Relaxed structures: amorphous Hf84Si11Ta5 oxide

A learned potential made each cell by melting and quenching, and DFT then relaxed it at 0 K.

A cell of the glass, with its volume free (Hf27O67Si4Ta2), relaxed in r2SCAN+rVV10:
100
Lattice="10.782 0 0 0 10.782 0 0 0 10.782" pbc="T T T"
Hf 1.253 7.071 0.045
O 8.377 1.464 0.312
O 2.168 3.056 0.347
O 0.073 0.155 0.402
O 5.92 1.139 0.677
Si 7.012 2.305 0.725
O 3.127 0.461 0.813
O 3.13 6.311 0.833
O 6.206 5.711 1.165
O 8.599 5.885 1.324
O 7.244 9.709 1.429
O 4.328 3.819 1.462
Hf 10.109 1.659 1.631
O 0.305 6.057 1.573
Hf 7.265 7.631 1.594
O 9.943 3.63 1.731
Hf 1.584 10.104 1.68
O 1.481 8.055 1.888
Hf 5.035 10.296 1.885
O 5.278 8.132 1.986
Hf 2.909 2.249 2.053
O 7.004 3.078 2.131
Si 9.844 5.174 2.112
O 1.168 1.283 2.438
O 9.247 8.418 2.402
Ta 5.869 4.58 2.655
Hf 3.444 7.478 2.691
O 3.317 9.512 2.678
O 4.377 1.228 2.97
O 9.171 0.791 3.077
Hf 0.087 7.543 3.362
O 4.696 5.942 3.478
Hf 8.18 9.859 3.48
O 2.515 3.52 3.614
O 0.681 9.63 3.592
O 9.783 5.723 3.672
O 7.245 7.924 3.718
O 6.216 10.481 3.68
O 7.165 5.228 3.903
O 1.967 6.724 4.059
O 5.115 3.425 4.176
O 9.773 3.313 4.635
Hf 5.562 1.387 4.657
Si 3.583 3.522 4.784
O 4.127 7.967 4.823
O 7.369 1.915 4.921
Hf 6.018 6.933 4.863
O 10.439 7.976 5.29
Hf 8.749 4.789 5.382
O 8.785 10.289 5.384
Hf 9.227 1.69 5.574
O 3.624 2.137 5.635
Hf 0.819 9.8 5.577
O 3.617 4.704 5.896
Hf 2.719 6.613 5.933
O 2.774 10.51 5.863
O 0.483 1.002 5.954
O 6.323 8.503 6.216
O 6.798 5.718 6.344
Hf 4.331 9.318 6.406
O 5.509 0.348 6.505
O 1.846 8.29 6.576
O 9.904 5.548 6.821
O 8.589 3.301 6.884
Hf 2.211 1.487 6.992
O 4.549 6.775 7.07
O 5.734 2.905 7.181
O 1.443 5.938 7.317
Hf 10.664 7.427 7.329
Hf 8.36 9.761 7.337
O 1.395 3.19 7.483
Hf 5.126 4.793 7.453
O 10.469 9.558 7.466
O 9.025 0.952 7.598
O 8.527 7.735 7.552
Si 5.476 1.428 7.789
Hf 6.6 7.474 8.048
O 3.96 9.079 8.257
O 3.999 1.208 8.418
Hf 0.319 4.556 8.354
O 6.65 9.437 8.48
O 1.685 0.321 8.599
O 6.713 1.218 8.833
Hf 8.416 2.649 8.753
O 6.326 5.615 8.851
O 4.07 4.327 9.111
Hf 10.541 0.293 9.156
O 10.31 2.304 9.315
O 9.142 4.584 9.269
O 10.75 7.167 9.32
O 8.851 10.01 9.457
Hf 3.334 10.289 9.678
O 1.549 5.213 9.897
O 7.018 3.427 10.303
Hf 7.656 5.422 10.338
O 7.344 7.483 10.282
Hf 7.026 10.387 10.262
O 1.99 9.027 10.514
O 5.079 9.766 10.608
Ta 3.215 4.543 10.739
